Relaxed surfaces of Mg6TiO8 (Fm-3m)

Miller indices refer to the conventional cell with roughly a = 8.5 Å. A slab's termination, or an adsorbate's site, needn't be the most stable one. Unless it was free, the lattice is the bulk crystal's, which may come from another functional.

A (100) slab (18 Mg, 24 O and 3 Ti atoms), relaxed in r2SCAN with the first 15 atoms held:
45
Lattice="5.959 0 0 0 5.959 0 0 0 25.387" pbc="T T F"
Mg 2.979 0 11.564
O 1.598 1.598 11.564
O 4.361 1.598 11.564
Mg 0 2.979 11.564
Ti 2.979 2.979 11.564
O 1.598 4.361 11.564
O 4.361 4.361 11.564
O 2.979 2.979 13.517
O 2.979 0 13.67
Mg 1.49 1.49 13.67
Mg 4.469 1.49 13.67
O 0 2.979 13.67
Mg 1.49 4.469 13.67
Mg 4.469 4.469 13.67
O 0 0 13.823
Mg 2.979 0 7.338
Mg 0 2.979 7.338
O 1.351 1.351 7.351
O 4.608 1.351 7.351
O 1.351 4.608 7.351
O 4.608 4.608 7.351
Ti 0 0 7.479
O 0 0 9.348
Mg 1.504 1.504 9.448
Mg 4.455 1.504 9.448
Mg 1.504 4.455 9.448
Mg 4.455 4.455 9.448
O 2.979 0 9.463
O 0 2.979 9.463
O 2.979 2.979 9.606
Ti 0 0 15.797
Mg 2.979 0 15.766
O 1.379 1.379 15.764
O 4.58 1.379 15.764
Mg 0 2.979 15.766
O 1.379 4.58 15.764
O 4.58 4.58 15.764
O 0 0 17.801
O 2.979 0 17.837
Mg 1.556 1.556 17.828
Mg 4.403 1.556 17.828
O 0 2.979 17.837
Mg 1.556 4.403 17.828
Mg 4.403 4.403 17.828
O 2.979 2.979 18.156

A (211) slab (36 Mg, 48 O and 6 Ti atoms), relaxed in r2SCAN:
90
Lattice="5.959 0 0 0 14.5964 0 0 0 25.0212" pbc="T T F"
O 1.423 13.639 7.314
O 4.503 13.662 7.408
Mg 4.561 9.887 7.552
Mg 4.127 3.116 7.848
O 3.093 4.846 7.999
Ti 0.02 14.492 8.05
Mg 2.941 0.057 8.146
O 3.068 10.854 8.253
O 5.918 10.92 8.266
O 5.801 3.885 8.416
Mg 2.929 7.096 8.529
Mg 1.508 12.065 8.57
O 4.48 1.376 8.696
O 1.345 1.158 8.911
O 4.343 8.448 8.861
Mg 4.508 12.223 8.943
Mg 1.463 4.721 9.155
O 1.627 8.414 9.215
Mg 4.547 5.051 9.39
O 5.92 13.543 9.671
Mg 0.067 2.42 9.794
Ti 2.894 9.731 9.839
O 2.991 13.403 9.821
Mg 0.043 9.697 9.863
O 0.064 6.06 10.208
O 3.04 6.145 10.234
Mg 4.447 0.059 10.644
O 1.614 10.803 10.637
O 4.358 10.772 10.648
Mg 1.478 14.584 10.624
O 1.411 3.756 10.928
O 4.565 3.801 10.985
Mg 1.522 7.299 10.975
Mg 4.495 7.325 11.018
O 5.946 1.23 11.538
O 3.031 8.633 11.537
Mg 2.984 12.163 11.464
O 3.003 1.166 11.689
O 0.019 8.521 11.711
Ti 0.032 4.861 11.809
Mg 2.991 4.896 11.837
O 1.636 13.46 12.407
O 4.371 13.472 12.403
Mg 1.506 2.418 12.497
Mg 4.486 2.448 12.524
Mg 1.522 9.694 12.549
Mg 4.501 9.768 12.473
O 1.391 5.99 12.618
O 4.616 6.002 12.615
Ti 3.011 0.004 13.212
Mg 0.011 14.566 13.185
O 0.024 3.7 13.332
O 2.998 10.941 13.31
O 2.967 3.635 13.483
O 0.051 10.829 13.485
Mg 0.005 7.299 13.558
O 1.586 1.065 14.036
Mg 1.515 12.137 14.004
Mg 4.501 12.162 14.047
O 4.391 1.109 14.093
Mg 1.468 4.806 14.378
Mg 4.457 4.878 14.398
O 1.378 8.69 14.374
O 4.594 8.659 14.384
O 0.06 13.317 14.788
O 3.043 13.402 14.813
Mg 3.046 2.445 15.227
O 0.011 6.059 15.2
Ti 5.874 9.731 15.182
Mg 3.022 9.765 15.158
O 2.94 5.919 15.35
Mg 1.568 14.411 15.631
O 4.607 11.048 15.806
Mg 4.442 0.144 15.866
O 4.324 3.708 16.111
Mg 1.528 7.239 16.078
O 1.364 11.014 16.16
O 1.5 3.489 16.325
Mg 4.488 7.397 16.451
Mg 5.908 12.366 16.492
O 2.821 0.98 16.605
O 2.938 8.542 16.755
O 0.089 8.608 16.768
Mg 5.921 4.808 16.875
O 0.114 0.019 17.022
Ti 3 4.97 16.972
Mg 1.148 1.749 17.173
Mg 1.582 9.574 17.469
O 1.523 5.8 17.613
O 4.402 5.823 17.707

A (210) slab (36 Mg, 48 O and 6 Ti atoms), relaxed in r2SCAN with the first 30 atoms held:
90
Lattice="8.4272 0 0 -4.2136 9.422 0 0 0 25.2694" pbc="T T F"
O 0 9.285 11.119
Mg 2.107 0 11.187
Mg 6.32 0 11.187
O -2.107 4.711 11.187
Mg 0 4.711 11.187
O 2.107 4.711 11.187
Mg 4.214 4.711 11.187
O 0 0.137 11.256
O 0 6.664 11.993
Ti 0 1.884 12.129
O 1.954 1.884 12.129
O 6.473 1.884 12.129
Mg -2.107 6.595 12.129
Mg 2.107 6.595 12.129
O 4.214 6.527 12.266
O 0 3.632 13.003
Mg 2.107 3.769 13.072
Mg 6.32 3.769 13.072
O 4.214 3.906 13.14
O -2.107 8.48 13.072
Mg 0 8.48 13.072
O 2.107 8.48 13.072
Mg 4.214 8.48 13.072
O 0 1.011 13.877
Mg 2.107 0.942 14.014
Mg 6.32 0.942 14.014
O -2.26 5.653 14.014
O 2.26 5.653 14.014
Ti 4.214 5.653 14.014
O 4.214 0.874 14.151
O 0 1.85 7.351
O 4.214 2.073 7.429
Mg 1.861 2.132 7.523
Mg 6.566 2.132 7.523
O -2.083 6.706 7.476
Mg 0 6.693 7.516
O 2.083 6.706 7.476
Mg 4.214 6.769 7.585
O 4.214 8.533 8.299
Ti 4.214 3.609 8.487
O 2.309 3.752 8.453
O 6.118 3.752 8.453
Mg -2.236 8.411 8.482
O 0 8.443 8.482
Mg 2.236 8.411 8.482
O 4.214 5.465 9.119
Mg 0 0.893 9.158
O 2.116 0.937 9.245
Mg 4.214 0.882 9.225
O 6.311 0.937 9.245
Mg -2.089 5.607 9.188
Mg 2.089 5.607 9.188
O 0 5.789 9.356
O 4.214 2.835 10.155
Mg 2.075 2.816 10.286
Mg 6.353 2.816 10.286
O -1.944 7.536 10.294
Ti 0 7.535 10.271
O 1.944 7.536 10.294
O 0 2.762 10.394
Mg 0 2.831 14.881
O 2.099 2.845 14.941
Mg 4.214 2.802 14.888
O 6.329 2.845 14.941
O 4.214 7.403 14.863
Mg -2.089 7.521 14.909
Mg 2.089 7.521 14.909
O 0 7.73 14.984
O 4.214 4.762 15.799
O 2.242 0.039 16.02
O 6.185 0.039 16.02
Mg 2.144 4.708 16.027
Mg 6.284 4.708 16.027
Ti 4.214 0.016 16.073
O 0 4.63 16.11
Mg 0 6.613 16.649
O 4.214 1.794 16.7
O -2.08 6.582 16.716
O 2.08 6.582 16.716
O 0 1.944 16.761
Mg 2.177 1.947 16.782
Mg 6.25 1.947 16.782
Mg 4.214 6.551 16.81
Ti 0 3.51 17.612
Mg -2.323 8.287 17.646
Mg 2.323 8.287 17.646
O 0 8.388 17.658
O 1.815 3.607 17.844
O 6.612 3.607 17.844
O 4.214 8.078 18.03

A (311) slab (30 Mg, 40 O and 5 Ti atoms), relaxed in r2SCAN with the first 26 atoms held:
75
Lattice="5.959 0 0 -2.9795 9.8818 0 0 0 27.2662" pbc="T T F"
Mg 1.49 0.449 11.658
Mg 4.469 0.449 11.658
Ti 0 5.39 11.658
Mg 2.979 5.39 11.658
O -1.382 6.64 12.247
O 1.382 6.64 12.247
O 0 1.797 12.293
O 2.979 1.731 12.432
Mg 1.49 3.144 12.929
Mg 4.469 3.144 12.929
Mg 0 8.085 12.929
O 0 4.557 13.426
O 2.979 4.492 13.564
O -1.382 9.53 13.61
O 1.382 9.53 13.61
Mg 0 0.898 14.199
Ti 2.979 0.898 14.199
Mg -1.49 5.839 14.199
Mg 1.49 5.839 14.199
O 1.598 2.148 14.788
O 4.361 2.148 14.788
O 0 7.187 14.834
O 2.979 7.122 14.973
Mg 2.979 3.593 15.47
Mg -1.49 8.534 15.47
Mg 1.49 8.534 15.47
O 0 1.215 7.35
Mg 2.979 7.408 7.949
Mg 1.415 2.46 8.001
Mg 4.544 2.46 8.001
O 2.979 3.67 8.14
O -1.597 8.645 8.487
O 1.597 8.645 8.487
O 0 3.7 8.582
Ti 0 0.092 8.861
Mg 1.502 4.886 9.18
Mg 4.457 4.886 9.18
Mg 0 9.753 9.159
O 1.438 1.257 9.615
O 4.521 1.257 9.615
O 2.979 6.264 9.594
O 0 6.237 9.827
Mg -1.504 7.686 10.425
Mg 1.504 7.686 10.425
Mg 0 2.675 10.465
O 2.979 9.1 10.783
O 1.397 4.145 11.043
O 4.562 4.145 11.043
O 0 8.965 10.994
O 2.979 0.045 15.906
O 0 0.008 16.023
O 1.592 5.03 16.097
O 4.367 5.03 16.097
Mg 0 6.255 16.748
Ti 2.979 6.288 16.725
Mg 1.47 1.31 16.782
Mg 4.489 1.31 16.782
O 2.979 2.657 17.301
O -1.594 7.493 17.306
O 1.594 7.493 17.306
O 0 2.669 17.505
Mg 1.497 3.979 18.072
Mg 4.462 3.979 18.072
Mg 2.979 8.98 18.338
O 2.979 5.337 18.458
O 1.353 0.532 18.654
O 4.605 0.532 18.654
O 0 5.531 18.671
Mg 2.979 1.639 19.249
Mg -1.582 6.607 19.206
Mg 1.582 6.607 19.206
Ti 0 1.913 19.281
O 1.457 2.875 19.78
O 4.502 2.875 19.78
O 2.979 7.71 19.862
